Relaxed structures from a DFT study of these cases:
- S in place of one Co atom 0.1 Å below the Co/Si-terminated CoSi(100) surface
- S in place of one Co atom 0.9 Å below the Co/Si-terminated CoSi(100) surface
- S in place of one Co atom 3.0 Å below the Co/Si-terminated CoSi(100) surface
- S in place of one Co atom 4.3 Å below the Co/Si-terminated CoSi(100) surface

They can include metastable forms, forms that only their symmetry keeps from distorting, and reference structures, such as a clean host or a free molecule. Many lattices were held, and may come from another functional. Learned potentials proposed many of the starting structures, and made any amorphous part.

A slab (39 Co, 1 S and 40 Si atoms), relaxed in rev-vdW-DF2 with the first 24 atoms held:
80
Lattice="8.833 0 0 0 8.833 0 0 0 23.3" pbc="T T F"
Co 3.776 1.568 5.5
Co 8.193 1.568 5.5
Co 3.776 5.985 5.5
Co 8.193 5.985 5.5
Si 2.903 3.722 5.555
Si 7.319 3.722 5.555
Si 2.903 8.139 5.555
Si 7.319 8.139 5.555
Si 1.514 1.514 6.374
Si 5.93 1.514 6.374
Co 0.64 3.776 6.428
Co 5.056 3.776 6.428
Si 1.514 5.93 6.374
Si 5.93 5.93 6.374
Co 0.64 8.193 6.428
Co 5.056 8.193 6.428
Co 2.848 2.848 7.708
Co 7.265 2.848 7.708
Co 2.848 7.265 7.708
Co 7.265 7.265 7.708
Si 3.722 0.695 7.763
Si 8.139 0.695 7.763
Si 3.722 5.111 7.763
Si 8.139 5.111 7.763
Co 1.576 0.632 8.631
Co 5.992 0.63 8.633
Si 0.687 2.894 8.563
Si 5.106 2.893 8.565
Co 1.575 5.047 8.631
Co 5.993 5.049 8.635
Si 0.687 7.308 8.565
Si 5.105 7.309 8.567
Co 3.78 1.556 9.919
Co 8.193 1.555 9.916
Co 3.778 5.974 9.921
Co 8.194 5.968 9.927
Si 2.908 3.713 9.969
Si 7.323 3.712 9.977
Si 2.903 8.128 9.973
Si 7.316 8.123 9.973
Si 1.507 1.512 10.777
Si 5.932 1.508 10.784
Co 0.646 3.764 10.832
Co 5.062 3.765 10.831
Si 1.512 5.918 10.785
Si 5.931 5.915 10.793
Co 0.635 8.173 10.821
Co 5.058 8.177 10.843
Co 2.856 2.842 12.108
Co 7.257 2.834 12.116
Co 2.84 7.246 12.121
Co 7.237 7.246 12.129
Si 3.728 0.68 12.192
Si 8.132 0.671 12.19
Si 3.732 5.099 12.189
Si 8.138 5.067 12.218
Co 1.575 0.642 12.964
Co 5.978 0.661 13.015
Si 0.701 2.912 13.024
Si 5.125 2.899 13.004
Co 1.567 5.026 13.049
Co 5.999 5.059 13.044
Si 0.69 7.304 12.969
Si 5.092 7.309 13.016
Co 3.702 1.597 14.328
Co 8.195 1.609 14.298
Co 3.678 5.973 14.34
Co 8.098 6.053 14.289
Si 2.934 3.747 14.421
Si 2.862 8.174 14.542
Si 7.256 8.204 14.552
Si 7.376 3.718 14.694
Si 1.486 1.466 15.148
Co 5.123 3.772 15.128
Co 0.63 8.196 15.056
Co 5.056 8.209 15.125
Si 5.9 1.578 15.188
Si 5.828 6.018 15.181
Si 1.445 6.054 15.151
S 8.575 4.935 16.232

A slab (39 Co, 1 S and 40 Si atoms), relaxed in rev-vdW-DF2 with the first 24 atoms held:
80
Lattice="8.833 0 0 0 8.833 0 0 0 23.3" pbc="T T F"
Co 3.776 1.568 5.5
Co 8.193 1.568 5.5
Co 3.776 5.985 5.5
Co 8.193 5.985 5.5
Si 2.903 3.722 5.555
Si 7.319 3.722 5.555
Si 2.903 8.139 5.555
Si 7.319 8.139 5.555
Si 1.514 1.514 6.374
Si 5.93 1.514 6.374
Co 0.64 3.776 6.428
Co 5.056 3.776 6.428
Si 1.514 5.93 6.374
Si 5.93 5.93 6.374
Co 0.64 8.193 6.428
Co 5.056 8.193 6.428
Co 2.848 2.848 7.708
Co 7.265 2.848 7.708
Co 2.848 7.265 7.708
Co 7.265 7.265 7.708
Si 3.722 0.695 7.763
Si 8.139 0.695 7.763
Si 3.722 5.111 7.763
Si 8.139 5.111 7.763
Co 1.575 0.633 8.633
Co 5.992 0.632 8.632
Si 0.688 2.892 8.564
Si 5.104 2.893 8.564
Co 1.575 5.045 8.631
Co 5.993 5.049 8.635
Si 0.686 7.308 8.564
Si 5.104 7.31 8.565
Co 3.772 1.557 9.922
Co 8.192 1.557 9.919
Co 3.779 5.974 9.921
Co 8.196 5.967 9.928
Si 2.906 3.709 9.971
Si 7.325 3.713 9.974
Si 2.903 8.128 9.97
Si 7.315 8.122 9.971
Si 1.507 1.507 10.787
Si 5.929 1.513 10.778
Co 0.648 3.763 10.835
Co 5.06 3.761 10.828
Si 1.515 5.913 10.783
Si 5.932 5.921 10.789
Co 0.634 8.171 10.822
Co 5.058 8.183 10.836
Co 2.852 2.847 12.128
Co 7.268 2.842 12.121
Co 2.831 7.242 12.11
Co 7.256 7.245 12.133
Si 3.72 0.682 12.193
Si 8.133 0.67 12.181
Si 3.736 5.1 12.177
Si 8.151 5.075 12.222
Co 1.562 0.607 12.999
Co 5.979 0.674 13.001
Si 0.707 2.891 13.023
Si 5.134 2.901 13.007
Co 5.989 5.089 13.027
Si 0.671 7.292 12.971
Si 5.106 7.33 12.999
Co 1.573 5.009 13.087
Co 3.709 1.585 14.342
Co 8.205 1.6 14.299
Co 3.771 5.987 14.319
Si 2.987 3.74 14.429
Co 8.145 5.982 14.372
Si 7.355 3.732 14.48
Si 2.889 8.185 14.527
Si 7.25 8.206 14.514
Co 5.152 3.778 15.136
Si 1.675 6.057 15.079
Co 0.597 8.176 15.095
Co 5.085 8.212 15.126
Si 1.491 1.43 15.191
Si 5.911 1.579 15.193
Si 5.898 6.027 15.199
S 0.179 6.466 16.5

A slab (39 Co, 1 S and 40 Si atoms), relaxed in rev-vdW-DF2 with the first 24 atoms held:
80
Lattice="8.833 0 0 0 8.833 0 0 0 23.3" pbc="T T F"
Co 3.776 1.568 5.5
Co 8.193 1.568 5.5
Co 3.776 5.985 5.5
Co 8.193 5.985 5.5
Si 2.903 3.722 5.555
Si 7.319 3.722 5.555
Si 2.903 8.139 5.555
Si 7.319 8.139 5.555
Si 1.514 1.514 6.374
Si 5.93 1.514 6.374
Co 0.64 3.776 6.428
Co 5.056 3.776 6.428
Si 1.514 5.93 6.374
Si 5.93 5.93 6.374
Co 0.64 8.193 6.428
Co 5.056 8.193 6.428
Co 2.848 2.848 7.708
Co 7.265 2.848 7.708
Co 2.848 7.265 7.708
Co 7.265 7.265 7.708
Si 3.722 0.695 7.763
Si 8.139 0.695 7.763
Si 3.722 5.111 7.763
Si 8.139 5.111 7.763
Co 1.576 0.631 8.634
Co 5.993 0.629 8.629
Si 0.691 2.892 8.567
Si 5.104 2.895 8.564
Co 1.575 5.05 8.63
Co 5.991 5.048 8.632
Si 0.688 7.307 8.564
Si 5.103 7.307 8.565
Co 3.78 1.558 9.917
Co 8.201 1.553 9.92
Co 3.774 5.974 9.922
Co 8.19 5.968 9.926
Si 2.9 3.708 9.972
Si 7.32 3.71 9.972
Si 2.908 8.139 9.985
Si 7.315 8.119 9.973
Si 1.528 1.497 10.801
Si 5.932 1.508 10.767
Co 0.649 3.755 10.83
Co 5.051 3.76 10.835
Si 1.515 5.923 10.779
Si 5.922 5.914 10.794
Co 0.646 8.172 10.828
Co 5.052 8.178 10.826
Co 2.868 2.833 12.146
Co 7.254 2.836 12.109
Co 7.245 7.244 12.126
Co 2.846 7.259 12.126
Si 8.154 0.662 12.162
Si 3.733 5.101 12.19
Si 8.128 5.079 12.195
Si 3.76 0.706 12.277
Co 5.993 0.639 12.973
Si 5.051 2.826 13.002
Si 0.723 2.881 12.989
Co 1.559 5.081 12.984
Si 0.679 7.303 12.989
Si 5.102 7.32 13.011
Co 1.612 0.638 13.057
Co 5.977 5.019 13.053
Co 8.191 1.543 14.262
Co 3.763 5.965 14.329
Co 8.133 5.974 14.336
Si 2.887 3.77 14.437
Si 7.329 3.738 14.522
Si 2.838 8.059 14.532
Si 7.284 8.129 14.521
Si 6.1 1.583 15.01
Co 5.016 3.611 15.135
Co 0.717 3.731 15.104
Co 0.662 8.176 15.107
Co 5.013 8.328 15.112
Si 1.404 1.535 15.239
Si 1.473 5.963 15.181
Si 5.887 6.005 15.187
S 4.295 1.573 16.204

A slab (39 Co, 1 S and 40 Si atoms), relaxed in rev-vdW-DF2 with the first 24 atoms held:
80
Lattice="8.833 0 0 0 8.833 0 0 0 23.3" pbc="T T F"
Co 3.776 1.568 5.5
Co 8.193 1.568 5.5
Co 3.776 5.985 5.5
Co 8.193 5.985 5.5
Si 2.903 3.722 5.555
Si 7.319 3.722 5.555
Si 2.903 8.139 5.555
Si 7.319 8.139 5.555
Si 1.514 1.514 6.374
Si 5.93 1.514 6.374
Co 0.64 3.776 6.428
Co 5.056 3.776 6.428
Si 1.514 5.93 6.374
Si 5.93 5.93 6.374
Co 0.64 8.193 6.428
Co 5.056 8.193 6.428
Co 2.848 2.848 7.708
Co 7.265 2.848 7.708
Co 2.848 7.265 7.708
Co 7.265 7.265 7.708
Si 3.722 0.695 7.763
Si 8.139 0.695 7.763
Si 3.722 5.111 7.763
Si 8.139 5.111 7.763
Co 1.574 0.633 8.633
Co 5.992 0.631 8.633
Si 0.688 2.891 8.568
Si 5.105 2.893 8.565
Co 1.576 5.048 8.629
Co 5.993 5.047 8.631
Si 0.691 7.31 8.563
Si 5.103 7.31 8.565
Co 3.781 1.557 9.918
Co 8.197 1.551 9.926
Co 3.776 5.975 9.918
Co 8.196 5.97 9.917
Si 2.899 3.704 9.969
Si 7.315 3.705 9.979
Si 2.91 8.142 9.983
Si 7.32 8.126 9.969
Si 1.523 1.494 10.803
Si 5.928 1.505 10.788
Co 0.645 3.75 10.833
Co 5.051 3.752 10.838
Si 1.515 5.921 10.777
Si 5.929 5.919 10.781
Co 0.648 8.18 10.832
Co 5.055 8.189 10.83
Co 2.861 2.823 12.13
Co 7.245 2.832 12.126
Co 2.836 7.26 12.12
Co 7.262 7.258 12.111
Si 8.144 0.669 12.185
Si 3.729 5.095 12.168
Si 8.146 5.086 12.18
Si 3.758 0.709 12.281
Co 5.977 0.645 13.043
Si 5.035 2.842 13.039
Si 0.719 2.864 13.002
Co 1.575 5.06 12.983
Co 6.002 5.053 12.993
Si 0.685 7.304 12.987
Si 5.112 7.31 12.984
Co 1.614 0.637 13.075
Co 8.124 1.549 14.295
Co 3.737 5.966 14.274
Co 8.155 5.977 14.312
Si 2.936 3.724 14.432
Si 7.353 3.75 14.513
Si 7.291 8.13 14.495
Si 2.842 8.057 14.555
Si 5.954 1.705 15.09
Co 0.738 3.721 15.113
Co 5.1 3.852 15.069
Si 5.904 6.017 15.137
Co 0.657 8.165 15.12
Co 5.021 8.157 15.14
Si 1.487 5.96 15.162
Si 1.342 1.519 15.252
S 4.585 0.921 16.543

A slab (39 Co, 1 S and 40 Si atoms), relaxed in rev-vdW-DF2 with the first 24 atoms held:
80
Lattice="8.833 0 0 0 8.833 0 0 0 23.3" pbc="T T F"
Co 3.776 1.568 5.5
Co 8.193 1.568 5.5
Co 3.776 5.985 5.5
Co 8.193 5.985 5.5
Si 2.903 3.722 5.555
Si 7.319 3.722 5.555
Si 2.903 8.139 5.555
Si 7.319 8.139 5.555
Si 1.514 1.514 6.374
Si 5.93 1.514 6.374
Co 0.64 3.776 6.428
Co 5.056 3.776 6.428
Si 1.514 5.93 6.374
Si 5.93 5.93 6.374
Co 0.64 8.193 6.428
Co 5.056 8.193 6.428
Co 2.848 2.848 7.708
Co 7.265 2.848 7.708
Co 2.848 7.265 7.708
Co 7.265 7.265 7.708
Si 3.722 0.695 7.763
Si 8.139 0.695 7.763
Si 3.722 5.111 7.763
Si 8.139 5.111 7.763
Co 1.576 0.633 8.635
Co 5.99 0.632 8.629
Si 0.691 2.891 8.569
Si 5.102 2.892 8.566
Co 1.577 5.045 8.633
Co 5.992 5.045 8.631
Si 0.691 7.31 8.563
Si 5.104 7.31 8.564
Co 3.772 1.56 9.926
Co 8.2 1.551 9.92
Co 3.775 5.978 9.917
Co 8.197 5.969 9.916
Si 2.896 3.703 9.981
Si 7.32 3.703 9.974
Si 2.909 8.144 9.984
Si 7.319 8.125 9.965
Si 1.52 1.499 10.812
Si 5.925 1.503 10.777
Co 0.649 3.742 10.844
Co 5.049 3.749 10.84
Si 1.515 5.92 10.779
Si 5.933 5.914 10.777
Co 0.648 8.176 10.83
Co 5.055 8.184 10.828
Co 7.249 2.82 12.115
Co 2.842 7.27 12.124
Co 7.257 7.25 12.104
Si 8.142 0.663 12.17
Co 2.873 2.821 12.172
Si 3.741 5.123 12.154
Si 8.134 5.072 12.172
Si 3.753 0.701 12.289
Co 5.984 0.643 13.005
Si 5.066 2.828 13.048
Si 0.72 2.865 13.04
Co 5.99 5.041 12.99
Co 1.573 5.057 12.972
Si 0.687 7.287 12.978
Si 5.114 7.309 12.981
Co 1.59 0.63 13.066
Co 8.088 1.54 14.278
Si 2.998 3.803 14.347
Co 3.738 5.983 14.297
Co 8.142 5.955 14.285
Si 7.332 3.719 14.488
Si 7.277 8.114 14.511
Si 2.867 8.122 14.578
Si 5.807 1.568 15.122
Co 0.69 3.787 15.148
Co 5.128 3.781 15.123
Si 1.487 5.969 15.148
Co 0.623 8.094 15.112
Co 5.065 8.179 15.086
Si 1.244 1.373 15.244
Si 5.9 5.996 15.151
S 2.386 2.83 16.347

A slab (39 Co, 1 S and 40 Si atoms), relaxed in rev-vdW-DF2 with the first 24 atoms held:
80
Lattice="8.833 0 0 0 8.833 0 0 0 23.3" pbc="T T F"
Co 3.776 1.568 5.5
Co 8.193 1.568 5.5
Co 3.776 5.985 5.5
Co 8.193 5.985 5.5
Si 2.903 3.722 5.555
Si 7.319 3.722 5.555
Si 2.903 8.139 5.555
Si 7.319 8.139 5.555
Si 1.514 1.514 6.374
Si 5.93 1.514 6.374
Co 0.64 3.776 6.428
Co 5.056 3.776 6.428
Si 1.514 5.93 6.374
Si 5.93 5.93 6.374
Co 0.64 8.193 6.428
Co 5.056 8.193 6.428
Co 2.848 2.848 7.708
Co 7.265 2.848 7.708
Co 2.848 7.265 7.708
Co 7.265 7.265 7.708
Si 3.722 0.695 7.763
Si 8.139 0.695 7.763
Si 3.722 5.111 7.763
Si 8.139 5.111 7.763
Co 1.573 0.636 8.634
Co 5.991 0.636 8.63
Si 0.684 2.891 8.56
Si 5.108 2.897 8.569
Co 5.996 5.045 8.635
Co 1.567 5.053 8.637
Si 0.681 7.317 8.573
Si 5.102 7.312 8.554
Co 3.794 1.568 9.928
Co 8.186 1.551 9.929
Co 3.783 5.978 9.916
Co 8.183 5.966 9.943
Si 2.905 8.138 9.95
Si 2.922 3.729 9.976
Si 7.308 3.696 9.974
Si 7.295 8.089 9.994
Si 1.538 1.52 10.773
Si 5.943 1.492 10.808
Co 0.667 3.733 10.807
Si 1.485 5.936 10.785
Si 5.97 5.989 10.773
Co 5.059 8.184 10.843
Co 5.069 3.8 10.873
Co 0.617 8.203 10.864
Co 2.846 2.874 12.142
Si 8.165 5.017 12.146
Co 2.837 7.278 12.071
Si 3.726 0.729 12.184
Si 8.212 0.802 12.209
Co 7.233 2.869 12.158
Si 3.727 5.126 12.22
S 7.058 7.276 12.909
Co 1.586 0.685 13.027
Si 0.698 2.926 13.029
Si 5.114 2.928 13.033
Co 1.545 5.111 13.019
Co 6.031 5.204 13.029
Co 6.043 0.58 13.07
Si 0.84 7.346 13.067
Si 4.82 7.437 13.139
Co 3.713 1.6 14.325
Co 8.131 6.057 14.324
Co 8.116 1.608 14.366
Co 3.66 5.995 14.383
Si 2.867 3.759 14.541
Si 7.274 3.774 14.606
Si 2.834 8.225 14.715
Co 0.651 3.833 15.124
Co 5.07 3.817 15.134
Co 0.639 8.249 15.133
Si 1.448 1.63 15.208
Si 5.838 1.624 15.239
Si 1.44 6.027 15.249
Si 7.241 8.329 15.175
Si 5.779 6.012 15.326
Co 5.006 8.238 15.271

A slab (39 Co, 1 S and 40 Si atoms), relaxed in rev-vdW-DF2 with the first 24 atoms held:
80
Lattice="8.833 0 0 0 8.833 0 0 0 23.3" pbc="T T F"
Co 3.776 1.568 5.5
Co 8.193 1.568 5.5
Co 3.776 5.985 5.5
Co 8.193 5.985 5.5
Si 2.903 3.722 5.555
Si 7.319 3.722 5.555
Si 2.903 8.139 5.555
Si 7.319 8.139 5.555
Si 1.514 1.514 6.374
Si 5.93 1.514 6.374
Co 0.64 3.776 6.428
Co 5.056 3.776 6.428
Si 1.514 5.93 6.374
Si 5.93 5.93 6.374
Co 0.64 8.193 6.428
Co 5.056 8.193 6.428
Co 2.848 2.848 7.708
Co 7.265 2.848 7.708
Co 2.848 7.265 7.708
Co 7.265 7.265 7.708
Si 3.722 0.695 7.763
Si 8.139 0.695 7.763
Si 3.722 5.111 7.763
Si 8.139 5.111 7.763
Si 5.1 7.307 8.544
Co 1.562 0.651 8.635
Si 0.687 2.897 8.565
Si 5.097 2.879 8.557
Co 5.985 5.031 8.62
Co 1.586 5.052 8.64
Si 0.706 7.308 8.568
Co 5.983 0.596 8.689
Co 3.774 1.544 9.948
Co 8.195 1.55 9.933
Co 8.214 5.95 9.925
Co 3.822 5.993 9.916
Si 7.418 8.135 9.916
Si 2.895 3.72 9.981
Si 7.331 3.683 9.967
Si 2.906 8.168 9.966
Si 1.49 1.529 10.806
Si 5.906 1.518 10.799
Co 0.651 3.769 10.833
Si 5.997 5.756 10.773
Si 1.547 5.937 10.799
Co 5.036 3.729 10.854
Co 0.664 8.183 10.851
S 5.121 7.893 11.82
Co 7.252 7.228 12.033
Co 7.261 2.809 12.123
Co 2.823 2.895 12.149
Co 2.908 7.296 12.112
Si 3.667 0.802 12.186
Si 8.182 5.07 12.222
Si 8.148 0.674 12.258
Si 3.771 5.116 12.253
Co 1.566 0.681 13.042
Si 0.672 2.928 13.021
Co 6.054 4.938 13.018
Co 1.585 5.114 13.021
Si 0.705 7.347 13.023
Co 5.996 0.634 13.068
Si 5.122 2.881 13.073
Si 5.793 6.954 13.83
Co 8.105 6.124 14.28
Co 3.747 1.569 14.356
Co 8.123 1.621 14.384
Co 3.714 5.989 14.385
Si 2.883 3.747 14.545
Si 2.949 8.167 14.501
Si 7.265 3.809 14.664
Co 0.656 3.851 15.1
Co 0.722 8.261 15.128
Si 7.331 8.357 15.115
Si 1.478 1.646 15.188
Co 5.056 3.801 15.241
Si 1.449 6.052 15.174
Si 5.865 1.606 15.313
Co 5.079 8.179 15.443
Si 5.163 5.913 16.121

A slab (39 Co, 1 S and 40 Si atoms), relaxed in rev-vdW-DF2 with the first 24 atoms held:
80
Lattice="8.833 0 0 0 8.833 0 0 0 23.3" pbc="T T F"
Co 3.776 1.568 5.5
Co 8.193 1.568 5.5
Co 3.776 5.985 5.5
Co 8.193 5.985 5.5
Si 2.903 3.722 5.555
Si 7.319 3.722 5.555
Si 2.903 8.139 5.555
Si 7.319 8.139 5.555
Si 1.514 1.514 6.374
Si 5.93 1.514 6.374
Co 0.64 3.776 6.428
Co 5.056 3.776 6.428
Si 1.514 5.93 6.374
Si 5.93 5.93 6.374
Co 0.64 8.193 6.428
Co 5.056 8.193 6.428
Co 2.848 2.848 7.708
Co 7.265 2.848 7.708
Co 2.848 7.265 7.708
Co 7.265 7.265 7.708
Si 3.722 0.695 7.763
Si 8.139 0.695 7.763
Si 3.722 5.111 7.763
Si 8.139 5.111 7.763
Si 5.078 2.888 8.545
Si 5.081 7.274 8.496
Co 5.975 0.632 8.61
Si 0.69 2.885 8.567
Co 1.579 5.045 8.645
Co 5.978 5.037 8.64
Si 0.734 7.276 8.57
Co 1.57 0.623 8.651
Si 7.533 8.139 9.848
Co 3.76 1.532 9.949
Co 8.186 1.552 9.936
Co 3.806 5.984 9.941
Si 2.876 3.701 9.99
Si 7.347 3.714 9.97
Co 8.197 5.947 9.961
Si 2.923 8.139 10.045
Si 5.941 1.66 10.724
Si 1.5 1.506 10.816
Si 5.968 5.753 10.824
Si 1.523 5.905 10.827
Co 0.64 3.746 10.86
Co 5.005 3.737 10.852
Co 0.659 8.165 10.897
S 5.669 8.254 11.119
Si 3.646 0.636 12.199
Co 2.82 2.831 12.158
Co 7.25 2.834 12.157
Si 3.715 5.102 12.246
Co 2.838 7.245 12.192
Co 7.223 7.193 12.194
Si 8.172 0.68 12.256
Si 8.144 5.049 12.263
Co 5.96 0.581 13.006
Si 5.093 2.865 13.041
Co 1.547 0.635 13.078
Si 0.682 2.882 13.053
Co 5.957 5.049 13.073
Co 1.559 5.053 13.069
Si 0.679 7.289 13.073
Si 5.015 7.226 13.234
Co 3.719 1.53 14.332
Co 8.114 1.546 14.362
Co 3.65 5.905 14.444
Co 8.108 5.97 14.367
Si 2.867 3.677 14.579
Si 7.283 3.715 14.587
Si 2.859 8.139 14.645
Si 7.272 8.146 14.653
Si 5.872 1.546 15.236
Si 1.445 1.568 15.238
Co 5.074 3.74 15.16
Co 0.652 3.772 15.156
Si 1.416 5.99 15.25
Co 0.646 8.194 15.17
Co 5.068 8.183 15.236
Si 5.852 5.945 15.303
